Relaxed point defects in AlLiP2Se6 (P-31c)

Each is one defect in a periodic cell, named by the atoms that it adds and removes. Nearby atoms may have rearranged, and its site needn't be the most stable one. Unless it was free, the lattice is the bulk crystal's, which may come from another functional.

One interstitial Se atom (Al6Li6P12Se37, charge +4), loosely relaxed in r2SCAN+rVV10:
61
Lattice="9.4228 5.4403 0 0 10.8806 0 0 0 13.4122" pbc="T T T"
Se 9.414 5.448 0.023
Se 7.25 12.571 1.642
Se 4.164 3.733 1.707
Se 1.184 5.369 1.682
Se 4.072 7.139 1.655
Se 7.279 9.183 1.653
Se 4.333 10.822 1.659
Se 1.042 1.716 1.775
Se 7.417 5.436 1.818
Se 0.985 9.139 1.796
P 9.375 9.096 2.25
P 3.22 9.042 2.26
P 6.262 14.396 2.272
Al 3.14 5.407 3.399
Al 6.283 10.851 3.403
Li 6.22 7.364 3.495
Li 9.355 12.533 3.498
Li 3.305 12.645 3.525
Al 0.007 10.841 3.604
P 0.004 3.589 4.463
P 3.141 9.042 4.474
P 6.313 14.492 4.483
Se 2.112 3.703 5.04
Se 5.126 5.383 5.026
Se 2.2 7.141 5.04
Se 8.441 7.162 5.07
Se 5.236 9.196 5.08
Se 2.014 10.829 5.076
Se 8.229 10.776 5.057
Se 5.398 12.583 5.082
Se 8.416 14.547 5.097
Se 1.006 1.767 8.367
Se 4.026 3.739 8.373
Se 1.198 5.545 8.392
Se 7.41 5.494 8.384
Se 4.19 7.123 8.379
Se 0.983 9.156 8.377
Se 7.226 9.181 8.423
Se 4.295 10.939 8.427
Se 7.311 12.616 8.41
P 3.11 1.83 8.974
P 6.285 7.278 8.989
P 9.42 12.729 8.987
Li 6.117 3.674 9.938
Li 0.077 3.795 9.948
Al 9.42 5.466 9.857
Li 3.2 8.965 9.948
Al 3.14 5.471 10.055
Al 6.28 10.919 10.055
P 3.16 1.923 11.184
P 0.05 7.228 11.2
P 6.197 7.284 11.203
Se 2.005 10.89 11.648
Se 8.437 7.184 11.671
Se 8.379 14.61 11.664
Se 2.172 3.751 11.811
Se 5.087 5.501 11.8
Se 2.145 7.145 11.801
Se 5.349 9.186 11.806
Se 8.238 10.959 11.769
Se 5.259 12.591 11.751

One interstitial Se atom (Al6Li6P12Se37, charge -2), loosely relaxed in r2SCAN+rVV10:
61
Lattice="9.4228 5.4403 0 0 10.8806 0 0 0 13.4122" pbc="T T T"
Se 3.673 2.459 0.064
Se 4.09 11.175 1.492
Se 7.211 9.345 1.668
Se 0.825 1.76 1.757
Se 1.183 5.408 1.84
Se 0.956 9.194 1.849
Se 7.213 12.828 1.755
Se 7.45 5.522 1.867
Se 3.965 7.115 1.952
Se 4.12 4.019 2.176
P 3.123 9.109 2.347
P 9.332 9.117 2.307
P 6.288 3.79 2.499
Al 6.114 11.073 3.191
Li 3.065 1.863 3.414
Al 9.416 5.479 3.472
Li 6.21 7.362 3.452
Li 9.412 12.736 3.468
Al 3.084 5.583 3.774
P 3.089 9.129 4.502
P 9.323 9.134 4.505
P 6.313 3.722 4.673
Se 5.216 9.355 4.997
Se 8.128 10.892 5.016
Se 8.408 7.232 5.101
Se 1.955 10.923 5.092
Se 5.334 12.661 5.083
Se 2.003 3.742 5.158
Se 8.431 14.683 5.206
Se 2.146 7.279 5.316
Se 5.159 5.469 5.356
Se 1.227 5.429 8.199
Se 4.246 10.791 8.243
Se 7.389 12.479 8.161
Se 1.065 1.539 8.34
Se 4.102 3.548 8.293
Se 7.261 8.981 8.259
Se 0.977 9.088 8.302
Se 7.5 5.356 8.358
Se 4.203 7.045 8.359
P 0.04 7.164 8.808
P 6.311 7.099 8.934
P 3.159 12.552 9.05
Al 6.292 10.722 9.749
Li 0.006 3.486 9.79
Al 3.167 5.288 9.932
Li 6.304 14.378 9.913
Li 3.16 9.028 9.992
Al 0.088 10.768 10.027
P 0.051 7.143 11.008
P 6.301 7.117 11.132
Se 1.997 3.702 11.334
Se 5.572 12.338 11.312
P 3.279 12.631 11.357
Se 8.349 10.786 11.53
Se 2.178 7.065 11.558
Se 5.397 9.038 11.634
Se 1.998 10.779 11.643
Se 8.493 14.45 11.621
Se 5.122 5.33 11.679
Se 8.43 6.98 11.681

One interstitial Se atom (Al6Li6P12Se37, charge -4), loosely relaxed in r2SCAN+rVV10:
61
Lattice="9.4228 5.4403 0 0 10.8806 0 0 0 13.4122" pbc="T T T"
Se 0.785 1.771 1.424
Se 4.032 7.079 1.494
Se 1.019 9.219 1.502
Se 4.461 10.673 1.465
Se 4.249 4.027 1.599
Se 7.5 5.162 1.681
Se 1.205 5.433 1.729
Se 7.362 9.213 1.693
Se 7.141 12.54 1.941
P 3.149 9 2.023
P 0.062 3.666 2.263
Li 2.852 12.135 2.516
P 6.172 14.379 2.688
Li 6.361 7.08 2.99
Al 0 10.858 3.198
Al 3.256 5.488 3.407
Li 9.338 12.798 3.405
Al 6.234 10.712 3.453
Se 4.259 13.241 3.989
P 3.153 9.052 4.221
P 0.072 3.685 4.484
Se 5.255 8.75 4.744
Se 2.085 10.933 4.72
P 6.361 3.707 4.872
Se 5.274 5.705 4.887
Se 2.125 7.225 4.871
Se 8.649 7.168 4.963
Se 8.175 10.778 5.025
Se 8.625 14.863 4.966
Se 2.043 4.087 5.259
Se 5.292 11.772 5.43
Se 1.209 5.546 8.326
Se 0.92 9.192 8.284
Se 7.345 12.57 8.259
Se 7.459 5.563 8.356
Se 4.162 7.179 8.384
Se 7.193 9.243 8.425
Se 1.133 1.723 8.567
Se 4.042 3.68 8.553
Se 4.282 10.995 8.694
P 0.006 7.29 8.866
P 6.268 7.325 8.959
P 3.149 1.845 9.512
Li 6.272 3.652 9.925
Al 0.012 10.872 10.041
Li 0.09 3.641 10.061
Al 3.129 5.475 10.077
Li 3.053 9.182 10.093
Al 6.287 11.033 10.175
P 0.002 7.319 11.061
P 6.287 7.332 11.155
Se 2.125 7.278 11.633
Se 8.389 10.917 11.64
Se 8.331 14.563 11.604
Se 2.141 3.962 11.722
Se 5.121 5.561 11.695
Se 8.403 7.121 11.7
Se 1.739 10.759 11.663
Se 5.595 12.815 11.666
P 3.188 1.89 11.791
Se 5.341 9.205 11.771

One interstitial Se atom (Al6Li6P12Se37, charge +1, atomic moments summing to 0.6 μB), relaxed in r2SCAN+rVV10:
61
Lattice="9.4228 5.4403 0 0 10.8806 0 0 0 13.4122" pbc="T T T"
Se 2.856 2.561 0.905
Se 4.421 4.185 1.479
Se 0.585 1.614 1.616
Se 1.134 5.421 1.715
Se 4.027 7.171 1.749
Se 7.214 9.26 1.712
Se 7.218 12.551 1.665
Se 7.604 5.437 1.815
Se 0.998 9.247 1.805
Se 4.334 10.748 1.768
P 9.329 9.119 2.253
P 6.444 14.485 2.261
P 3.118 9.047 2.367
Al 3.048 5.517 3.438
Li 6.265 7.249 3.425
Li 9.385 12.677 3.407
Al 6.277 10.858 3.454
Li 3.123 12.513 3.531
Al 9.402 16.212 3.604
P 9.41 9.049 4.445
P 6.259 3.613 4.453
P 3.144 9.046 4.554
Se 2.132 3.688 4.939
Se 5.086 5.377 5.019
Se 5.308 12.599 5.032
Se 2.149 7.171 5.13
Se 8.466 7.18 5.1
Se 5.254 9.155 5.117
Se 8.268 10.813 5.075
Se 1.968 10.816 5.154
Se 8.34 14.547 5.158
Se 1.052 1.655 8.309
Se 4.114 3.673 8.287
Se 1.196 5.457 8.313
Se 7.493 5.468 8.335
Se 4.207 7.123 8.287
Se 0.962 9.124 8.341
Se 7.251 9.136 8.319
Se 4.354 10.887 8.326
Se 7.336 12.537 8.327
P 0.02 7.217 8.908
P 6.311 7.234 8.892
P 3.167 12.653 8.87
Al 3.191 5.448 9.916
Li 3.169 9.035 10.004
Li 9.408 9.034 9.951
Al 6.315 10.848 9.99
Al 0.032 10.852 9.996
Li 6.318 14.478 9.988
P 0.033 7.232 11.103
P 6.304 7.249 11.083
P 3.175 12.673 11.052
Se 2.201 3.717 11.525
Se 5.126 5.476 11.621
Se 2.161 7.068 11.649
Se 8.424 7.084 11.648
Se 5.293 12.521 11.637
Se 5.364 9.13 11.684
Se 1.989 10.925 11.671
Se 8.266 10.914 11.681
Se 8.524 14.568 11.691

One interstitial Se atom (Al6Li6P12Se37, charge +3, atomic moments summing to 0.7 μB), loosely relaxed in r2SCAN+rVV10:
61
Lattice="9.4228 5.4403 0 0 10.8806 0 0 0 13.4122" pbc="T T T"
Se 0.003 10.878 0.021
Se 4.274 3.601 1.724
Se 1.285 5.233 1.702
Se 4.201 7.003 1.73
Se 7.389 9.037 1.659
Se 4.412 10.663 1.739
Se 7.357 12.444 1.672
Se 1.161 1.559 1.779
Se 7.542 5.296 1.877
Se 1.126 8.922 1.923
P 0.068 3.502 2.248
P 6.373 14.268 2.301
P 3.3 8.877 2.371
Al 3.251 5.272 3.409
Al 6.391 10.71 3.409
Li 0.108 6.984 3.539
Li 6.323 7.21 3.53
Al 0.156 10.653 3.606
Li 3.394 12.49 3.551
P 0.11 3.451 4.457
P 6.415 14.349 4.509
P 3.277 8.896 4.563
Se 2.213 3.573 5.045
Se 8.346 10.646 5.048
Se 5.217 5.233 5.053
Se 2.335 6.984 5.102
Se 8.575 7.01 5.057
Se 5.378 9.063 5.139
Se 2.127 10.685 5.141
Se 5.498 12.438 5.092
Se 8.506 14.42 5.148
Se 0.918 1.904 8.307
Se 7.297 5.641 8.32
Se 4.042 7.264 8.315
Se 3.921 3.885 8.365
Se 1.076 5.677 8.408
Se 0.852 9.312 8.396
Se 7.088 9.339 8.354
Se 4.203 11.086 8.398
Se 7.211 12.748 8.414
P 3.009 1.971 8.947
P 6.143 7.428 8.894
P 9.314 12.874 9
Al 9.271 5.667 9.848
Li 6.026 3.834 9.902
Li 3.099 9.112 9.927
Li 9.314 9.338 9.92
Al 3.032 5.616 10.045
Al 6.167 11.051 10.045
P 6.119 7.445 11.087
P 3.05 2.053 11.155
P 9.36 12.822 11.208
Se 8.294 7.395 11.53
Se 1.883 11.023 11.578
Se 5.011 5.656 11.718
Se 5.221 9.32 11.727
Se 8.136 11.094 11.75
Se 5.15 12.724 11.732
Se 8.262 14.762 11.68
Se 2.07 3.878 11.781
Se 2.038 7.287 11.8

One interstitial Se atom (Al6Li6P12Se37, charge -1, atomic moments summing to 0.6 μB), loosely relaxed in r2SCAN+rVV10:
61
Lattice="9.4228 5.4403 0 0 10.8806 0 0 0 13.4122" pbc="T T T"
Se 0.884 1.785 1.703
Se 7.233 9.307 1.703
Se 4.174 10.858 1.705
Se 1.158 5.435 1.794
Se 7.399 5.465 1.773
Se 0.947 9.218 1.8
Se 7.121 12.74 1.756
Se 3.98 7.168 1.869
Se 4.036 3.99 2.086
P 9.363 9.121 2.284
P 6.222 3.743 2.437
P 3.068 9.071 2.388
Al 6.174 10.967 3.342
Li 3.066 1.855 3.436
Al 9.378 5.497 3.408
Li 6.214 7.337 3.426
Li 9.352 12.746 3.443
Al 3.065 5.584 3.694
P 9.344 9.124 4.48
P 6.264 3.704 4.616
P 3.074 9.133 4.56
Se 8.152 10.877 5.037
Se 8.414 7.218 5.058
Se 5.194 9.27 5.079
Se 1.901 10.914 5.086
Se 5.299 12.656 5.099
Se 8.383 14.688 5.14
Se 2.003 3.774 5.154
Se 5.129 5.47 5.273
Se 2.103 7.269 5.251
Se 7.269 8.972 8.242
Se 7.397 12.476 8.203
Se 1.049 1.569 8.337
Se 4.064 3.604 8.321
Se 1.227 5.44 8.255
Se 0.969 9.102 8.34
Se 4.24 10.824 8.263
Se 7.517 5.38 8.356
Se 4.198 7.045 8.371
P 6.304 7.104 8.94
P 0.043 7.175 8.859
P 3.137 12.593 9.022
Li 0.002 3.513 9.834
Al 6.313 10.657 9.757
Li 6.336 14.466 9.889
Al 3.145 5.33 9.99
Li 3.155 9.04 10.017
Al 0.095 10.802 10.053
P 6.304 7.134 11.138
P 0.059 7.164 11.062
Se 5.59 12.411 11.201
P 3.253 12.709 11.3
Se 1.982 3.711 11.402
Se 2.185 7.094 11.623
Se 5.392 9.057 11.632
Se 8.342 10.82 11.592
Se 5.13 5.356 11.712
Se 8.429 7.02 11.697
Se 2.021 10.869 11.688
Se 8.529 14.49 11.663
Se 4.129 13.228 13.321

One interstitial Se atom (Al6Li6P12Se37, charge -3, atomic moments summing to 0.6 μB), loosely relaxed in r2SCAN+rVV10:
61
Lattice="9.4228 5.4403 0 0 10.8806 0 0 0 13.4122" pbc="T T T"
Se 3.673 2.474 0.074
Se 4.047 11.124 1.587
Se 6.997 9.256 1.747
Se 7.183 12.781 1.745
Se 0.865 1.648 1.794
Se 7.468 5.489 1.843
Se 1.304 5.543 1.899
Se 0.974 9.153 1.912
Se 4.086 7.203 1.994
P 9.348 9.12 2.033
Se 4.133 4.058 2.138
P 3.132 9.128 2.429
P 6.291 3.769 2.468
Al 6.142 11.004 3.218
Li 3.029 1.901 3.431
Al 9.412 5.49 3.479
Li 6.253 7.406 3.48
Li 9.417 12.711 3.479
Al 3.056 5.623 3.721
P 9.327 9.14 4.271
P 6.303 3.71 4.646
P 3.094 9.144 4.591
Se 8.154 10.875 4.942
Se 8.42 7.274 5.037
Se 1.964 3.781 5.08
Se 5.2 9.354 5.112
Se 1.932 10.925 5.142
Se 5.322 12.656 5.062
Se 8.417 14.672 5.199
Se 5.149 5.457 5.324
Se 2.155 7.278 5.346
Se 7.393 12.46 8.15
Se 1.228 5.427 8.194
Se 4.102 3.55 8.29
Se 7.261 8.984 8.269
Se 0.967 9.085 8.312
Se 4.248 10.801 8.267
Se 1.069 1.536 8.361
Se 7.507 5.361 8.357
Se 4.209 7.038 8.361
P 0.039 7.153 8.807
P 6.315 7.099 8.941
P 3.163 12.563 9.076
Li 0.001 3.483 9.788
Al 6.293 10.721 9.765
Al 3.165 5.279 9.931
Li 6.308 14.365 9.9
Li 3.159 9.033 9.987
Al 0.092 10.772 10.042
P 0.051 7.138 11.009
P 6.3 7.114 11.137
Se 1.969 3.72 11.312
Se 5.574 12.342 11.311
P 3.273 12.658 11.388
Se 2.18 7.072 11.547
Se 8.357 10.785 11.548
Se 5.393 9.035 11.629
Se 1.997 10.782 11.64
Se 8.491 14.447 11.62
Se 5.122 5.326 11.688
Se 8.427 6.985 11.697

Li in place of one Al atom (Al5Li7P12Se36, charge -4), relaxed in r2SCAN+rVV10:
60
Lattice="9.4228 5.4403 0 0 10.8806 0 0 0 13.4122" pbc="T T T"
Se 0.965 1.839 1.552
Se 7.371 5.34 1.598
Se 1.068 9.132 1.633
Se 4.094 3.692 1.71
Se 1.12 5.503 1.74
Se 4.181 7.16 1.72
Se 7.321 9.23 1.677
Se 4.303 10.801 1.673
Se 7.196 12.61 1.693
P 0.035 3.64 2.231
P 6.238 3.632 2.239
P 3.119 9.022 2.246
Li 3.044 1.761 3.329
Al 3.129 5.449 3.323
Li 6.379 7.193 3.35
Li 0.005 10.882 3.345
Al 6.266 10.877 3.355
Li 9.414 12.803 3.375
P 9.393 9.084 4.438
P 6.267 14.469 4.445
P 3.174 9.104 4.451
Se 2.092 3.778 5.002
Se 5.071 5.356 5.015
Se 2.235 7.182 5.014
Se 5.318 9.119 4.978
Se 8.27 10.909 4.968
Se 5.23 12.587 4.964
Se 8.489 7.249 5.096
Se 2.058 10.816 5.101
Se 8.293 14.584 5.114
Se 0.867 9.136 8.236
Se 1.204 5.477 8.275
Se 7.3 12.487 8.266
Se 7.432 5.515 8.378
Se 4.169 7.141 8.377
Se 7.206 9.183 8.444
Se 4.018 3.635 8.543
Se 1.094 1.675 8.558
Se 4.284 10.972 8.623
P 9.403 12.657 8.814
P 6.265 7.281 8.996
P 3.121 12.674 9.48
Li 6.234 3.608 9.936
Li 3.052 9.138 10.018
Al 9.421 16.258 10.04
Li 0.076 3.582 10.056
Al 3.114 5.433 10.052
Al 6.27 10.947 10.155
P 9.413 12.689 11.015
P 6.268 7.288 11.197
Se 2.112 7.238 11.579
Se 1.749 10.675 11.64
Se 8.379 10.859 11.623
Se 5.558 12.743 11.632
Se 8.318 14.491 11.568
Se 2.116 3.923 11.691
Se 5.079 5.521 11.725
Se 8.396 7.054 11.736
P 3.162 1.84 11.758
Se 5.299 9.17 11.788

Li in place of one Al atom (Al5Li7P12Se36, charge -1, atomic moments summing to 0.6 μB), relaxed in r2SCAN+rVV10:
60
Lattice="9.4228 5.4403 0 0 10.8806 0 0 0 13.4122" pbc="T T T"
Se 0.993 1.856 1.589
Se 7.347 5.356 1.605
Se 1.084 9.144 1.592
Se 4.105 3.692 1.736
Se 1.161 5.482 1.699
Se 4.173 7.149 1.732
Se 7.329 9.225 1.671
Se 4.312 10.801 1.684
Se 7.203 12.608 1.671
P 0.028 3.668 2.247
P 6.258 3.615 2.256
P 3.129 9.02 2.251
Li 6.361 7.212 3.349
Li 0.011 7.368 3.336
Al 3.13 5.454 3.36
Li 0.013 10.884 3.35
Al 6.264 10.868 3.35
Li 3.043 12.62 3.381
P 3.178 9.086 4.458
P 9.407 9.103 4.45
P 6.275 14.48 4.459
Se 2.102 3.767 5.032
Se 5.097 5.362 5.034
Se 2.225 7.177 5.028
Se 5.318 9.128 4.991
Se 8.27 10.926 4.962
Se 5.266 12.591 5.002
Se 8.44 7.287 5.083
Se 2.04 10.785 5.126
Se 8.329 14.565 5.119
Se 1.029 1.677 8.374
Se 4.067 3.705 8.38
Se 1.174 5.482 8.38
Se 7.465 5.492 8.392
Se 4.17 7.126 8.363
Se 0.926 9.148 8.383
Se 7.211 9.162 8.403
Se 4.33 10.915 8.399
Se 7.304 12.549 8.391
P 6.273 7.251 8.962
P 3.137 12.676 8.96
P 9.413 12.681 8.962
Al 3.141 5.44 10.038
Li 6.276 3.623 10.056
Li 3.136 9.064 10.059
Li 9.418 9.064 10.062
Al 0.005 10.873 10.057
Al 6.278 10.874 10.077
P 3.138 1.82 11.154
P 0.006 7.258 11.156
P 6.273 7.256 11.157
Se 2.205 3.716 11.725
Se 5.093 5.488 11.718
Se 2.132 7.1 11.713
Se 8.396 7.095 11.724
Se 1.962 10.936 11.738
Se 8.247 10.938 11.74
Se 5.258 12.549 11.734
Se 8.482 14.585 11.74
Se 5.334 9.142 11.754

Li in place of one P atom (Al6Li7P11Se36, charge +2), loosely relaxed in r2SCAN+rVV10:
60
Lattice="9.4228 5.4403 0 0 10.8806 0 0 0 13.4122" pbc="T T T"
Se 3.692 7.068 1.458
Se 4.487 10.58 1.616
Se 1.718 5.724 1.681
Se 7.089 8.984 1.685
Se 0.94 9.53 1.741
Se 7.318 12.472 1.701
Se 4.257 3.632 1.761
Se 7.509 5.308 1.878
Se 9.416 8.335 2.027
P 3.041 9.067 2.274
P 6.379 14.341 2.328
Li 0.126 7.183 3.282
Al 6.401 10.705 3.394
Li 6.34 7.075 3.539
Li 3.38 12.475 3.457
Al 3.204 5.153 3.56
Al 9.343 15.992 3.759
P 0.054 3.353 4.257
P 3.188 8.939 4.481
P 6.315 14.304 4.527
Se 8.443 10.626 4.851
Se 2.129 3.437 4.972
Se 5.146 5.21 5.126
Se 8.502 7.026 5.146
Se 2.255 7.053 5.085
Se 5.291 9.035 5.051
Se 2.039 10.718 5.11
Se 5.414 12.375 5.065
Se 8.397 14.321 5.238
Se 7.202 9.24 8.349
Se 1.007 1.751 8.374
Se 4.054 3.785 8.384
Se 1.167 5.557 8.358
Se 7.457 5.554 8.411
Se 4.181 7.208 8.351
Se 0.921 9.223 8.375
Se 4.268 10.997 8.372
Se 7.285 12.634 8.364
P 9.398 12.758 8.936
P 3.108 1.886 8.967
P 6.285 7.333 8.955
Li 9.402 9.157 9.899
Al 0.014 0.066 10.038
Al 3.143 5.562 9.991
Li 3.112 9.15 10.028
Al 6.214 10.949 9.981
Li 6.258 3.706 10.055
P 0.002 7.373 11.129
P 3.13 1.875 11.163
P 6.257 7.376 11.153
Se 2.264 3.819 11.724
Se 5.086 5.606 11.717
Se 2.118 7.197 11.684
Se 8.395 7.184 11.735
Se 5.311 9.263 11.707
Se 8.171 11.083 11.687
Se 5.25 12.612 11.712
Se 8.479 14.686 11.734
Se 1.918 11.033 11.773
Li 0.005 3.933 13.028

Li in place of one P atom (Al6Li7P11Se36, charge +4), loosely relaxed in r2SCAN+rVV10:
60
Lattice="9.4228 5.4403 0 0 10.8806 0 0 0 13.4122" pbc="T T T"
Se 3.731 7.123 1.468
Se 1.061 9.687 1.51
Se 4.618 10.682 1.473
Se 1.25 1.187 1.784
Se 7.457 5.522 1.835
Se 1.623 6.007 1.849
Se 6.62 9.407 1.829
Se 4.166 3.855 1.871
Se 7.308 12.722 1.868
P 3.141 9.154 2.257
P 6.306 3.729 2.399
Al 9.333 5.596 3.642
Li 6.143 7.339 3.559
Li 0.056 7.442 3.632
Li 3.229 12.69 3.553
Al 3.159 5.395 3.715
Al 6.415 11.064 3.686
P 3.153 9.164 4.506
P 6.304 3.744 4.593
P 0.016 3.755 4.567
Se 8.379 7.38 5.112
Se 2.093 3.674 5.187
Se 5.127 5.503 5.225
Se 2.247 7.297 5.191
Se 5.217 9.311 5.172
Se 1.993 10.89 5.153
Se 8.385 10.971 5.245
Se 5.352 12.718 5.199
Se 8.413 14.752 5.209
Se 1.007 1.589 8.339
Se 4.052 3.636 8.334
Se 1.174 5.405 8.325
Se 0.935 9.061 8.342
Se 4.295 10.843 8.324
Se 7.295 12.471 8.312
Se 7.435 5.382 8.392
Se 4.161 7.059 8.367
Se 7.189 9.057 8.36
P 3.119 12.604 8.912
P 9.409 12.6 8.909
P 6.265 7.152 8.965
Li 9.405 8.983 9.892
Al 3.147 5.386 9.992
Li 3.126 8.963 10.019
Al 6.214 10.777 9.995
Al 9.421 16.189 9.997
Li 6.252 14.453 10.075
P 3.137 12.587 11.117
P 9.418 12.614 11.112
P 6.243 7.177 11.16
Se 2.243 3.628 11.711
Se 5.072 5.406 11.732
Se 2.112 7.008 11.665
Se 8.38 6.957 11.711
Se 5.309 9.07 11.717
Se 1.954 10.829 11.672
Se 8.189 10.87 11.683
Se 5.258 12.454 11.689
Se 8.473 14.49 11.719
Li 9.414 8.924 13.014

Li in place of one P atom (Al6Li7P11Se36, charge -2), loosely relaxed in r2SCAN+rVV10:
60
Lattice="9.4228 5.4403 0 0 10.8806 0 0 0 13.4122" pbc="T T T"
Li 0.013 3.66 0.558
Se 1.192 5.549 1.518
Se 4.157 3.772 1.558
Se 7.261 12.588 1.646
Se 7.475 5.356 1.692
Se 4.247 7.284 1.752
Se 1.062 9.264 1.762
Se 4.338 10.877 1.811
Se 0.854 1.864 2.108
Se 7.441 9.052 2.125
P 6.265 14.464 2.184
P 3.179 9.093 2.348
Al 2.944 5.438 3.103
Li 0.049 7.097 3.25
Li 3.102 1.866 3.396
Al 6.358 10.85 3.418
Al 9.388 5.458 3.454
Li 6.277 7.206 3.541
P 9.227 8.862 3.732
P 6.246 3.616 4.395
P 3.136 9.064 4.554
Se 1.915 3.837 4.709
Se 8.334 10.731 4.865
Se 4.993 5.329 4.953
Se 2.218 7.116 5.019
Se 8.48 7.164 5.044
Se 5.317 12.6 4.988
Se 8.359 14.542 4.994
Se 1.93 10.809 5.134
Se 5.227 9.216 5.165
Se 1.036 1.686 8.389
Se 4.067 3.723 8.394
Se 1.194 5.487 8.378
Se 7.475 5.495 8.414
Se 4.194 7.131 8.375
Se 0.932 9.153 8.384
Se 7.229 9.169 8.392
Se 4.321 10.934 8.394
Se 7.323 12.562 8.381
P 3.139 1.814 8.981
P 0.007 7.242 8.973
P 6.295 7.265 8.979
Li 0.013 3.637 10.03
Al 3.142 5.469 10.049
Al 6.281 10.886 10.047
Li 6.284 3.632 10.071
Li 3.138 9.08 10.055
Al 0.03 10.873 10.061
P 3.15 1.825 11.172
P 0.039 7.271 11.169
P 6.282 7.28 11.176
Se 5.105 5.517 11.748
Se 2.163 7.136 11.713
Se 8.415 7.106 11.737
Se 8.251 10.948 11.722
Se 5.274 12.552 11.736
Se 2.22 3.721 11.763
Se 5.37 9.176 11.777
Se 1.963 10.952 11.771
Se 8.508 14.592 11.76

Li in place of one P atom (Al6Li7P11Se36, charge -4), loosely relaxed in r2SCAN+rVV10:
60
Lattice="9.4228 5.4403 0 0 10.8806 0 0 0 13.4122" pbc="T T T"
Li 0.104 3.675 0.2
Se 4.165 3.768 1.613
Se 7.472 5.374 1.621
Se 7.255 12.612 1.628
Se 4.097 7.206 1.746
Se 1.027 9.215 1.79
Se 4.324 10.845 1.768
Se 0.938 1.912 1.949
Se 1.053 5.344 1.926
Se 7.47 9.117 1.93
P 6.286 14.493 2.169
P 3.148 9.083 2.349
Al 3.058 5.391 3.33
Al 6.404 10.835 3.338
Li 3.117 1.871 3.384
P 0.005 3.64 3.433
Al 9.418 5.562 3.361
Li 6.357 7.257 3.385
Li 9.418 12.653 3.414
P 6.283 3.63 4.377
P 3.16 9.097 4.555
Se 1.969 3.775 4.799
Se 8.552 7.296 4.833
Se 8.348 10.724 4.805
Se 5.352 12.607 4.944
Se 5.106 5.388 4.966
Se 8.377 14.638 4.978
Se 2.25 7.163 5.078
Se 5.272 9.233 5.107
Se 1.948 10.86 5.084
Se 7.328 12.48 8.248
Se 1.216 5.465 8.306
Se 0.879 9.117 8.267
Se 7.444 5.501 8.416
Se 4.177 7.118 8.428
Se 7.194 9.172 8.468
Se 1.097 1.647 8.585
Se 4.004 3.634 8.576
Se 4.254 10.964 8.607
P 9.413 12.64 8.847
P 6.273 7.264 9.037
P 3.119 12.664 9.505
Li 6.242 14.464 9.933
Li 0.075 3.585 10.017
Al 3.097 5.429 10.093
Li 3.045 9.127 10.052
Al 0.018 10.791 10.061
Al 6.24 10.944 10.123
P 9.413 12.686 11.052
P 6.264 7.287 11.242
Se 2.107 7.213 11.64
Se 8.349 10.852 11.622
Se 5.563 12.715 11.63
Se 8.312 14.483 11.604
Se 2.101 3.881 11.715
Se 1.738 10.655 11.692
Se 5.075 5.523 11.77
Se 8.403 7.043 11.772
Se 5.329 9.185 11.812
P 3.17 12.664 11.792

Li in place of one P atom (Al6Li7P11Se36, charge +1, atomic moments summing to 0.6 μB), loosely relaxed in r2SCAN+rVV10:
60
Lattice="9.4228 5.4403 0 0 10.8806 0 0 0 13.4122" pbc="T T T"
Se 4.027 7.083 1.646
Se 4.457 10.65 1.645
Se 4.203 3.658 1.675
Se 1.332 5.499 1.694
Se 7.065 9.032 1.679
Se 1.025 9.42 1.748
Se 7.287 12.493 1.684
Se 7.532 5.302 1.878
Se 9.287 8.118 2.013
P 3.153 8.984 2.28
P 6.318 14.352 2.288
Li 0.097 7.139 3.233
Al 3.113 5.305 3.33
Al 6.351 10.73 3.389
Li 3.378 12.509 3.413
Li 6.219 7.1 3.467
Al 9.337 15.981 3.713
P 0.015 3.301 4.227
P 3.176 8.953 4.485
P 6.266 14.336 4.489
Se 2.109 3.504 4.837
Se 8.4 10.584 4.804
Se 5.058 5.21 5.06
Se 2.215 7.065 5.056
Se 5.273 9.065 5.088
Se 2.02 10.743 5.069
Se 5.381 12.403 5.051
Se 8.487 6.989 5.167
Se 8.358 14.316 5.191
Se 1.028 1.757 8.385
Se 4.078 3.784 8.385
Se 1.192 5.564 8.388
Se 7.475 5.555 8.428
Se 4.197 7.216 8.362
Se 0.94 9.227 8.386
Se 7.23 9.236 8.368
Se 4.289 10.996 8.374
Se 7.313 12.637 8.381
P 3.131 1.885 8.968
P 0 7.322 8.962
P 6.3 7.333 8.969
Li 0.002 3.717 9.967
Al 3.177 5.558 10.013
Al 6.244 10.947 9.996
Al 0.029 0.072 10.059
Li 6.278 3.71 10.069
Li 3.131 9.144 10.053
P 3.158 1.877 11.162
P 0.028 7.373 11.156
P 6.28 7.372 11.165
Se 2.287 3.814 11.721
Se 5.114 5.602 11.74
Se 2.143 7.175 11.726
Se 8.419 7.204 11.742
Se 5.339 9.264 11.715
Se 8.211 11.067 11.704
Se 5.277 12.61 11.715
Se 1.942 11.04 11.782
Se 8.498 14.686 11.757
Li 0.158 4.126 13.286
